Relaxed point defects in Hf4CN3 (R-3m)

Each is one defect in a periodic cell, named by the atoms that it adds and removes. Nearby atoms may have rearranged, and its site needn't be the most stable one. Unless it was free, the lattice is the bulk crystal's, which may come from another functional.

One N vacancy (C9Hf36N26), relaxed in r2SCAN:
71
Lattice="1.6114 0.9303 10.5211 -11.2796 -0.9303 -10.5211 -17.7251 -10.2336 -21.0423" pbc="T T T"
Hf -24.171 -10.258 -24.993
Hf -22.54 -9.312 -22.342
C -19.335 -7.444 -21.04
Hf -20.955 -8.382 -19.749
Hf -17.722 -8.384 -19.74
N -22.561 -9.303 -18.351
N -19.334 -9.304 -18.366
N -16.113 -9.303 -18.361
N -17.728 -6.505 -18.36
Hf -19.326 -7.453 -17.069
Hf -16.125 -7.457 -17.076
N -20.961 -8.37 -15.782
N -14.493 -8.367 -15.784
N -17.722 -8.342 -15.804
N -16.113 -5.583 -15.781
Hf -19.342 -9.301 -14.508
Hf -16.107 -9.3 -14.497
Hf -17.728 -6.541 -14.473
Hf -14.523 -6.5 -14.472
N -19.349 -7.424 -13.194
N -16.101 -7.429 -13.192
N -12.893 -7.444 -13.215
N -14.51 -4.667 -13.193
Hf -14.521 -8.384 -11.816
Hf -17.725 -8.325 -11.813
Hf -16.099 -5.591 -11.821
Hf -12.889 -5.561 -11.821
C -16.112 -9.302 -10.52
C -14.503 -6.513 -10.522
C -11.28 -6.513 -10.526
C -12.891 -3.721 -10.524
C -9.669 -3.72 -10.519
Hf -12.888 -7.441 -9.243
Hf -14.488 -4.652 -9.226
Hf -11.291 -4.653 -9.228
Hf -8.057 -4.652 -9.241
Hf -9.676 -1.852 -9.219
N -12.891 -5.584 -7.83
N -9.665 -5.58 -7.829
N -11.279 -2.788 -7.845
N -8.052 -2.797 -7.839
Hf -11.28 -6.512 -6.574
Hf -12.882 -3.702 -6.557
Hf -8.075 -0.933 -6.555
Hf -9.672 -3.707 -6.548
Hf -6.45 -3.724 -6.537
N -11.284 -4.664 -5.261
N -8.054 -4.65 -5.26
N -9.64 -1.873 -5.283
N -6.446 -1.86 -5.259
Hf -9.647 -5.57 -3.96
Hf -11.28 -2.797 -3.987
Hf -8.083 -2.779 -3.952
Hf -4.81 -2.777 -3.955
N -9.658 -3.741 -2.673
N -6.444 -3.72 -2.698
N -8.039 -0.926 -2.671
N -4.851 -0.93 -2.672
Hf -8.073 -4.661 -1.296
Hf -9.626 -1.885 -1.291
Hf -3.265 -1.885 -1.295
Hf -6.446 -1.844 -1.3
C -4.834 -2.791 0.004
C -6.446 0 -0.001
C -3.222 0 -0.003
Hf -4.827 -0.918 1.295
Hf -1.612 -0.931 1.267
N -3.229 -1.865 2.679
Hf -3.201 -0.002 3.964
Hf -0.005 -0.003 4.008
N -1.643 -0.949 5.239
